Relaxed surfaces of SrZn3Ga (I4mm)

Miller indices refer to the conventional cell with roughly a = 4.3 Å, c = 10.6 Å. A slab's termination, or an adsorbate's site, needn't be the most stable one. Unless it was free, the lattice is the bulk crystal's, which may come from another functional.

A (103) slab (6 Ga, 6 Sr and 18 Zn atoms), relaxed in PBEsol with the first 10 atoms held:
30
Lattice="4.3124 0 0 -2.1562 8.3337 0 0 0 30.354" pbc="T T F"
Zn 0 3.295 13.138
Ga 0 0.761 13.438
Sr 0 6.626 13.819
Zn 2.156 4.151 14.192
Zn 2.156 1.621 14.497
Zn 2.156 8.281 15.857
Ga 2.156 5.748 16.157
Sr 0 3.279 16.538
Zn 2.156 0.804 16.911
Zn 0 6.608 17.216
Zn 2.157 1.629 8.011
Ga 0.002 7.445 8.209
Sr 2.156 5.067 8.398
Zn 0.001 2.634 8.683
Zn 0.002 0.137 8.851
Zn -0.002 6.528 10.568
Ga -0.002 4.05 10.714
Sr 2.156 1.645 11.162
Zn 2.154 7.552 11.35
Zn 2.155 4.985 11.762
Zn 2.157 4.947 18.614
Ga 2.158 2.363 19.009
Sr 2.156 8.275 19.163
Zn 0.001 5.926 19.663
Zn 0.002 3.461 19.753
Zn 2.153 1.333 21.44
Ga -0.001 7.176 21.822
Zn -0.004 2.401 21.988
Sr 2.156 4.81 21.974
Zn 2.155 8.241 22.334

A (112) slab (6 Ga, 6 Sr and 18 Zn atoms), relaxed in PBEsol with the first 10 atoms held:
30
Lattice="6.0986 0 0 0 6.075 0 0 0 29.8579" pbc="T T F"
Zn 0 0.385 12.975
Sr 3.049 1.484 13.613
Zn 1.525 4.52 13.612
Zn 4.574 4.52 13.612
Ga 0 2.575 14.246
Zn 3.049 4.929 15.612
Zn 1.525 2.99 16.249
Zn 4.574 2.99 16.249
Sr 0 6.028 16.25
Ga 3.049 1.044 16.883
Zn 0 3.159 7.961
Sr 3.049 4.454 8.265
Zn 1.709 1.381 8.438
Zn 4.39 1.381 8.438
Ga 0 5.602 8.663
Zn 3.049 1.974 10.481
Zn 1.41 0.005 10.841
Zn 4.688 0.005 10.841
Sr 0 3.084 11.053
Ga 3.049 4.236 11.584
Zn 0 3.242 18.262
Sr 3.049 4.396 18.793
Zn 1.593 1.389 19.002
Zn 4.505 1.389 19.002
Ga 0 5.478 19.399
Zn 3.049 1.863 21.092
Zn 1.425 6.013 21.423
Zn 4.674 6.013 21.423
Sr 0 2.979 21.649
Ga 3.049 4.212 22.019

A (110) slab (10 Ga, 10 Sr and 30 Zn atoms), relaxed in PBEsol:
50
Lattice="6.0986 0 0 0 10.5085 0 0 0 30.6466" pbc="T T F"
Zn 1.291 2.527 8.037
Zn 4.808 2.527 8.037
Ga 3.049 1.031 8.958
Sr 3.049 5.483 9.136
Sr 0 10.185 9.113
Zn 0 4.3 9.203
Ga 0 6.796 9.201
Zn 3.049 9.049 9.387
Zn 1.615 2.655 10.606
Zn 4.484 2.655 10.606
Zn 1.494 7.837 10.944
Zn 4.605 7.837 10.944
Ga 0 1.365 12.147
Sr 3.049 0.103 12.252
Zn 3.049 3.904 12.276
Sr 0 5.151 12.279
Ga 3.049 6.399 12.318
Zn 0 9.353 12.309
Zn 1.537 7.901 13.749
Zn 4.561 7.901 13.749
Zn 1.489 2.624 13.836
Zn 4.609 2.624 13.836
Sr 0 0.003 15.314
Sr 3.049 5.257 15.333
Ga 0 6.538 15.293
Zn 3.049 9.261 15.28
Ga 3.049 1.284 15.354
Zn 0 4.007 15.367
Zn 1.56 7.878 16.81
Zn 4.539 7.878 16.81
Zn 1.512 2.646 16.898
Zn 4.587 2.646 16.898
Ga 0 1.145 18.329
Zn 3.049 4.099 18.338
Sr 0 5.357 18.395
Zn 0 9.159 18.371
Sr 3.049 10.405 18.367
Ga 3.049 6.619 18.5
Zn 1.556 2.583 19.703
Zn 4.543 2.583 19.703
Zn 1.434 7.909 20.041
Zn 4.664 7.909 20.041
Zn 0 3.795 21.259
Ga 3.049 1.541 21.445
Zn 3.049 9.555 21.444
Sr 0 0.229 21.511
Sr 3.049 4.93 21.533
Ga 0 6.286 21.689
Zn 1.758 7.781 22.61
Zn 4.34 7.781 22.61

A (100) slab (6 Ga, 6 Sr and 18 Zn atoms), relaxed in PBEsol:
30
Lattice="4.3124 0 0 0 10.5085 0 0 0 26.181" pbc="T T F"
Ga 0 6.665 7.565
Zn 0 4.067 7.659
Sr 0 10.458 7.677
Zn 2.156 2.723 7.849
Zn 2.156 7.872 7.764
Ga 2.156 1.177 9.839
Zn 0 2.581 9.839
Sr 2.156 5.276 9.825
Zn 0 7.867 9.898
Zn 2.156 9.201 9.881
Zn 2.156 2.61 11.956
Zn 0 3.965 11.97
Ga 0 6.5 12.038
Zn 2.156 7.865 12.043
Sr 0 10.473 12.051
Ga 2.156 1.246 14.143
Zn 0 2.611 14.138
Sr 2.156 5.219 14.13
Zn 0 7.864 14.225
Zn 2.156 9.22 14.211
Zn 2.156 2.612 16.283
Zn 0 3.947 16.3
Ga 0 6.431 16.342
Zn 2.156 7.836 16.342
Sr 0 0.022 16.356
Zn 0 7.977 18.332
Zn 0 2.617 18.417
Sr 2.156 5.204 18.504
Zn 2.156 9.322 18.522
Ga 2.156 1.41 18.615

A (101) slab (4 Ga, 4 Sr and 12 Zn atoms), relaxed in PBEsol with the first 8 atoms held:
20
Lattice="4.3124 0 0 -2.1562 5.6795 0 0 0 30.3613" pbc="T T F"
Zn 0 2.049 12.205
Ga 0 4.392 13.166
Zn 2.156 5.653 13.684
Sr 2.156 2.406 14.682
Zn 0 4.835 15.679
Zn 0 0.412 16.195
Ga 0 2.754 17.156
Zn 2.156 4.016 17.674
Zn 2.156 2.446 8.092
Zn 0 3.701 8.273
Ga 2.156 0.262 9.238
Zn 0 1.537 9.645
Sr 2.156 4.071 10.741
Zn 2.156 0.826 11.723
Sr 2.156 0.78 18.652
Zn 0 3.216 19.661
Zn 2.156 4.551 20.18
Ga 0 1.185 21.339
Zn 2.156 2.4 21.528
Sr 0 4.735 22.503

A (103) slab (12 Ga, 12 Sr and 36 Zn atoms), relaxed in PBEsol with the first 28 atoms held:
60
Lattice="4.3124 0 0 0 16.6673 0 0 0 31.7134" pbc="T T F"
Ga 0 4.109 12.079
Ga 2.156 12.442 12.079
Sr 2.156 1.64 12.459
Sr 0 9.973 12.459
Zn 2.156 7.498 12.832
Zn 0 15.832 12.832
Zn 2.156 4.969 13.138
Zn 0 13.302 13.138
Zn 0 3.295 14.497
Zn 2.156 11.629 14.497
Ga 0 0.761 14.798
Ga 2.156 9.095 14.798
Sr 0 6.626 15.178
Sr 2.156 14.96 15.178
Zn 2.156 4.151 15.551
Zn 0 12.485 15.551
Zn 2.156 1.621 15.857
Zn 0 9.955 15.857
Zn 2.156 8.281 17.216
Zn 0 16.615 17.216
Ga 2.156 5.748 17.517
Ga 0 14.081 17.517
Sr 0 3.279 17.897
Sr 2.156 11.612 17.897
Zn 2.156 0.804 18.27
Zn 0 9.137 18.27
Zn 0 6.608 18.576
Zn 2.156 14.941 18.576
Zn 0 0.66 8.263
Zn 2.156 1.845 8.959
Ga 2.156 15.908 9.111
Zn 0 9.978 9.328
Ga 0 7.468 9.516
Sr 0 13.407 9.664
Sr 2.156 5.087 9.763
Zn 0 2.547 10.064
Zn 2.156 10.968 10.056
Zn 2.156 8.445 10.275
Zn 0 16.605 10.604
Zn 2.156 15.014 11.657
Zn 0 6.597 11.897
Zn 2.156 4.992 19.906
Zn 0 13.295 19.987
Ga 2.156 2.492 20.219
Ga 0 10.695 20.391
Sr 2.156 8.221 20.535
Sr 0 16.591 20.453
Zn 0 5.624 21.044
Zn 2.156 11.847 21.133
Zn 2.156 14.33 21.082
Zn 0 2.987 21.574
Zn 2.156 1.51 22.527
Zn 0 9.649 22.815
Ga 0 7.128 23.122
Ga 2.156 15.753 23.248
Sr 2.156 4.763 23.288
Zn 2.156 10.763 23.354
Sr 0 13.293 23.353
Zn 0 0.429 23.49
Zn 2.156 8.241 23.672

A (111) slab (16 Ga, 16 Sr and 48 Zn atoms), relaxed in PBEsol with the first 28 atoms held:
80
Lattice="6.0986 0 0 0 21.884 0 0 0 27.1141" pbc="T T F"
Ga 0 0.363 11.713
Ga 3.049 11.305 11.713
Zn 1.525 7.144 12.093
Zn 4.574 7.144 12.093
Zn 1.525 18.086 12.093
Zn 4.574 18.086 12.093
Zn 3.049 2.977 12.471
Zn 0 13.919 12.471
Sr 0 4.197 12.825
Sr 3.049 15.139 12.825
Ga 3.049 5.409 13.177
Ga 0 16.351 13.177
Zn 1.525 1.248 13.557
Zn 4.574 1.248 13.557
Zn 1.525 12.19 13.557
Zn 4.574 12.19 13.557
Zn 0 8.023 13.935
Zn 3.049 18.965 13.935
Sr 3.049 9.243 14.29
Sr 0 20.185 14.29
Ga 0 10.455 14.641
Ga 3.049 21.397 14.641
Zn 1.525 6.294 15.021
Zn 4.574 6.294 15.021
Zn 1.525 17.236 15.021
Zn 4.574 17.236 15.021
Zn 0 2.127 15.4
Zn 3.049 13.069 15.4
Zn 1.29 2.689 8.006
Zn 4.808 2.689 8.006
Zn 0 9.883 8.34
Sr 3.049 11.178 8.431
Zn 3.049 20.394 8.429
Sr 0 21.627 8.379
Ga 3.049 1.062 8.626
Ga 0 12.372 8.671
Zn 1.661 8.141 9.171
Zn 4.438 8.141 9.171
Zn 1.363 18.764 9.338
Zn 4.736 18.764 9.338
Zn 0 3.987 9.676
Zn 3.049 14.567 9.69
Sr 3.049 5.135 9.84
Sr 0 15.818 9.803
Ga 0 6.431 10.1
Ga 3.049 17.064 10.122
Zn 1.557 2.082 10.614
Zn 4.542 2.082 10.614
Zn 1.43 12.933 10.663
Zn 4.669 12.933 10.663
Zn 3.049 8.909 11.105
Zn 0 19.866 11.133
Sr 3.049 21.1 11.442
Sr 0 10.052 11.451
Sr 3.049 3.291 15.634
Sr 0 14.258 15.659
Ga 3.049 15.444 15.974
Ga 0 4.57 16.157
Zn 1.475 0.385 16.434
Zn 4.624 0.385 16.434
Zn 1.536 11.363 16.488
Zn 4.563 11.363 16.488
Zn 3.049 7.096 16.908
Zn 0 18.163 16.956
Sr 0 8.139 17.27
Sr 3.049 19.462 17.317
Ga 0 20.634 17.634
Ga 3.049 9.495 17.674
Zn 1.697 16.485 17.834
Zn 4.402 16.485 17.834
Zn 1.702 5.174 17.909
Zn 4.397 5.174 17.909
Zn 3.049 1.138 18.207
Zn 0 12.593 18.319
Sr 0 2.322 18.728
Sr 3.049 13.614 18.761
Ga 0 15.022 18.872
Zn 1.29 10.604 19.033
Zn 4.808 10.604 19.033
Ga 3.049 3.433 19.1

A (213) slab (7 Ga, 7 Sr and 21 Zn atoms), relaxed in PBEsol with the first 13 atoms held:
35
Lattice="6.075 0 0 1.5306 9.5205 0 0 0 26.9942" pbc="T T F"
Zn 6.051 0.004 11.269
Zn 6.051 2.934 12.113
Ga 4.106 1.293 12.3
Sr 3.014 4.399 12.536
Zn 1.915 7.505 12.768
Zn 6.051 5.864 12.958
Zn 6.051 8.794 13.803
Ga 4.106 7.153 13.99
Sr 1.484 0.738 14.226
Zn 6.46 3.845 14.458
Zn 4.52 2.203 14.648
Zn 4.52 5.133 15.492
Ga 2.575 3.493 15.679
Zn 4.762 8.941 7.945
Zn 2.873 7.384 8.275
Zn 1.377 0.935 8.823
Ga 7.039 8.818 8.86
Sr 4.501 2.284 9.107
Zn 3.39 5.278 9.495
Zn 1.501 3.558 9.596
Zn 1.433 6.691 10.36
Ga 5.67 4.941 10.541
Sr 4.578 8.04 10.933
Zn 1.924 1.615 11.17
Sr 1.447 6.624 15.8
Zn 4.964 0.212 16.205
Zn 4.504 8.041 16.339
Zn 3.031 1.575 17.252
Sr 6.024 2.937 17.629
Ga 2.667 9.457 17.57
Zn 4.925 5.972 17.867
Zn 2.942 4.41 17.999
Zn 2.908 7.228 18.643
Ga 1.014 5.68 18.977
Sr 5.89 8.746 19.154

A (301) slab (8 Ga, 8 Sr and 24 Zn atoms), relaxed in PBEsol with the first 16 atoms held:
40
Lattice="4.3124 0 0 -2.1562 15.9096 0 0 0 26.4378" pbc="T T F"
Ga 2.156 11.37 11.076
Zn 0 12.722 11.261
Sr 2.156 15.326 11.617
Zn 2.156 2.018 11.973
Zn 0 3.363 12.157
Ga 0 5.872 12.5
Zn 2.156 7.224 12.685
Sr 0 9.828 13.041
Zn 2.156 12.429 13.397
Zn 0 13.775 13.581
Ga 2.156 0.374 13.924
Zn 0 1.725 14.109
Sr 2.156 4.33 14.465
Zn 0 6.931 14.821
Zn 2.156 8.277 15.005
Ga 2.156 10.786 15.348
Zn 0 4.247 8.003
Ga 0 6.786 8.111
Zn 2.156 2.84 8.181
Zn 2.156 7.906 8.467
Sr 0 10.455 8.737
Zn 2.156 13.052 9.212
Zn 0 14.298 9.211
Ga 2.156 0.851 9.678
Zn 0 2.277 9.768
Sr 2.156 5.07 10.236
Zn 0 7.579 10.604
Zn 2.156 8.899 10.756
Zn 0 12.151 15.547
Sr 2.156 14.767 15.883
Zn 2.156 1.502 16.185
Zn 0 2.884 16.395
Zn 2.156 6.617 16.881
Ga 0 5.402 16.962
Sr 0 9.226 17.295
Zn 2.156 11.984 17.559
Zn 0 13.289 17.917
Zn 0 1.171 18.243
Ga 0 15.845 18.278
Sr 2.156 3.643 18.634
